Relaxed structures: Pm-3m TbZn(100) on Fm-3m LiCl(100)

1 cell of TbZn(100) on 1 of LiCl(100), with [001] along [011]; the film is strained by +1.3% and +1.3% in the plane and −1.2% along its normal. The learned potential PET-MAD placed the film on the substrate, for up to three pairs of terminations. DFT then relaxed up to 6 Å on each side of the interface, with the rest of the substrate held and the rest of the film rigid, and the same atoms of each slab alone.

The interface (8 Cl, 8 Li, 4 Tb and 4 Zn atoms), relaxed in r2SCAN+rVV10:
24
Lattice="3.5939 0 0 0 3.5939 0 0 0 46.08" pbc="T T F"
Cl 0.003 3.591 6.702
Li 1.8 1.8 6.878
Li 0.009 0.006 9.243
Cl 1.797 1.795 9.309
Cl 0 0 11.827
Li 1.797 1.797 11.827
Li 0 0 14.368
Cl 1.797 1.797 14.368
Cl 0 0 16.91
Li 1.797 1.797 16.91
Li 0 0 19.451
Cl 1.797 1.797 19.451
Cl 0.001 0.002 22.006
Li 1.798 1.799 21.966
Cl 1.799 1.801 24.551
Li 0.002 0.006 24.697
Tb 1.8 1.804 27.36
Zn 0.004 0.007 28.956
Tb 1.801 1.806 30.738
Zn 0.004 0.009 32.456
Tb 1.801 1.806 34.207
Zn 0.007 0.011 35.947
Tb 1.799 1.801 37.725
Zn 0.005 0.005 39.284

The strained slab of Pm-3m TbZn(100) alone (4 Tb and 4 Zn atoms), relaxed in r2SCAN+rVV10:
8
Lattice="3.5939 0 0 0 3.5939 0 0 0 25.6" pbc="T T F"
Tb 1.809 1.822 6.882
Zn 0.012 0.025 8.464
Tb 1.809 1.822 10.249
Zn 0.012 0.024 11.976
Tb 1.809 1.821 13.728
Zn 0.014 0.026 15.468
Tb 1.806 1.816 17.245
Zn 0.012 0.02 18.805

The interface (8 Cl, 8 Li, 4 Tb and 4 Zn atoms), relaxed in r2SCAN+rVV10:
24
Lattice="3.5939 0 0 0 3.5939 0 0 0 46.08" pbc="T T F"
Cl 0.003 3.591 6.723
Li 1.8 1.8 6.899
Li 0.009 0.006 9.264
Cl 1.797 1.795 9.329
Cl 0 0 11.848
Li 1.797 1.797 11.848
Li 0 0 14.389
Cl 1.797 1.797 14.389
Cl 0 0 16.931
Li 1.797 1.797 16.931
Li 0 0 19.472
Cl 1.797 1.797 19.472
Cl 0.002 0.003 22.022
Li 1.799 1.8 21.981
Cl 1.799 1.801 24.539
Li 0.003 0.005 24.573
Zn 1.811 1.816 27.274
Tb 0.014 0.018 29.001
Zn 1.812 1.816 30.795
Tb 0.015 0.02 32.526
Zn 1.812 1.817 34.278
Tb 0.015 0.02 36.022
Zn 1.811 1.817 37.849
Tb 0.012 0.015 39.451

The strained slab of Pm-3m TbZn(100) alone (4 Tb and 4 Zn atoms), relaxed in r2SCAN+rVV10:
8
Lattice="3.5939 0 0 0 3.5939 0 0 0 25.6" pbc="T T F"
Zn 1.817 1.821 6.717
Tb 0.02 0.024 8.352
Zn 1.817 1.824 10.145
Tb 0.019 0.028 11.886
Zn 1.816 1.825 13.638
Tb 0.019 0.028 15.382
Zn 1.815 1.825 17.209
Tb 0.017 0.024 18.811
